Relaxed point defects in In2Te5 (Cc)

Each is one defect in a periodic cell, named by the atoms that it adds and removes. Nearby atoms may have rearranged, and its site needn't be the most stable one. Unless it was free, the lattice is the bulk crystal's, which may come from another functional.

One interstitial Br atom (BrIn16Te40, charge -1), loosely relaxed in r2SCAN+rVV10:
57
Lattice="-6.4995 8.3084 0.0331 -10.8324 -8.3084 0.0552 -4.541 0 13.6607" pbc="T T T"
Te -12.887 -5.108 1.149
Te -8.561 -5.142 1.162
Te -10.72 3.167 1.237
Te -6.388 3.179 1.173
In -15.162 -1.823 2.15
In -8.61 6.357 2.132
In -10.814 -1.961 2.183
In -6.456 -1.966 2.319
Te -17.397 -0.064 2.466
Te -12.909 -0.123 2.563
Te -4.282 -0.216 2.804
Te -8.656 -0.237 2.885
Te -4.378 3.908 3.134
Te -10.929 -4.51 3.215
Te -8.719 3.836 3.244
Te -13.125 3.766 3.298
Br -15.334 -0.946 4.922
Te -8.887 -2.656 6.035
Te -11.134 5.572 6.076
Te -6.953 5.66 6.122
Te -12.86 -2.728 6.192
Te -6.637 1.717 6.187
Te -13.126 -6.615 6.268
Te -11.03 1.721 6.285
In -4.466 -0.081 6.704
Te -15.283 2 6.689
In -8.826 -0.01 6.769
In -17.35 0.017 6.863
In -13.233 -0.024 6.889
Te -15.157 -3.271 8.121
Te -10.834 -3.254 8.144
Te -8.825 5.053 8.108
Te -13.128 5.053 8.359
In -6.588 1.903 9.071
In -13.076 -6.478 9.153
In -10.955 1.885 9.174
In -15.236 1.908 9.515
Te -4.448 0.103 9.602
Te -8.755 0.146 9.654
Te -17.42 0.083 9.802
Te -13.07 0.076 9.808
Te -17.474 -3.841 10.129
Te -13.212 -3.908 10.161
Te -11.16 4.374 10.328
Te -8.793 -3.809 10.39
Te -15.469 -5.638 12.698
Te -8.987 2.605 12.724
Te -13.327 2.569 12.825
Te -17.632 2.671 12.779
Te -19.691 -1.778 12.877
Te -6.78 -1.804 12.87
Te -15.286 -1.807 12.95
Te -11.025 -1.8 13.092
In -4.574 -0.036 13.197
In -17.487 -0.041 13.346
In -8.868 -0.01 13.57
In -13.168 -0.038 13.657

One interstitial Br atom (BrIn16Te40, charge +1), loosely relaxed in r2SCAN+rVV10:
57
Lattice="-6.4995 8.3084 0.0331 -10.8324 -8.3084 0.0552 -4.541 0 13.6607" pbc="T T T"
Te -6.361 3.507 0.978
Te -8.603 -5.042 1.089
Te -12.875 -4.689 1.089
Te -10.679 3.249 1.254
Br -4.024 0.892 1.845
In -6.538 -1.99 2.284
In -10.767 -1.734 2.296
In -15.188 -1.591 2.314
In -8.563 6.324 2.333
Te -8.54 -0.052 2.852
Te -17.465 0.048 2.878
Te -12.94 0.027 2.861
Te -4.447 4.113 3.085
Te -10.985 -4.336 3.174
Te -8.652 3.706 3.238
Te -13.203 3.744 3.258
Te -4.355 -0.987 3.808
Te -13.227 -2.698 5.944
Te -8.996 -2.704 5.881
Te -6.679 5.614 5.895
Te -11.004 5.441 6.056
Te -10.964 1.697 6.192
Te -6.518 1.553 6.289
Te -15.321 1.696 6.282
Te -13.208 -6.731 6.38
In -8.793 -0.077 6.661
In -13.123 -0.061 6.778
In -17.449 -0.088 6.855
In -4.423 -0.273 7.071
Te -10.935 -3.242 7.986
Te -15.143 -3.263 8.065
Te -8.509 5.043 8.08
Te -13.249 5.023 8.17
In -10.94 1.932 9.07
In -6.57 1.851 9.146
In -15.252 1.842 9.166
In -13.06 -6.474 9.251
Te -8.792 0.126 9.618
Te -13.056 0.118 9.67
Te -17.39 0.061 9.753
Te -4.432 0.104 9.87
Te -13.201 -3.852 10.124
Te -8.909 -3.857 10.081
Te -11.111 4.49 10.068
Te -17.472 -3.87 10.185
Te -9.077 2.981 12.495
Te -15.522 -5.486 12.704
Te -17.64 2.809 12.74
Te -13.363 2.757 12.721
In -8.846 0.203 12.875
Te -6.729 -1.675 13.079
Te -15.326 -1.567 13.074
Te -10.991 -1.637 13.102
Te -19.717 -1.482 13.097
In -15.447 -8.103 13.614
In -17.483 0.2 13.612
In -13.139 0.169 13.622
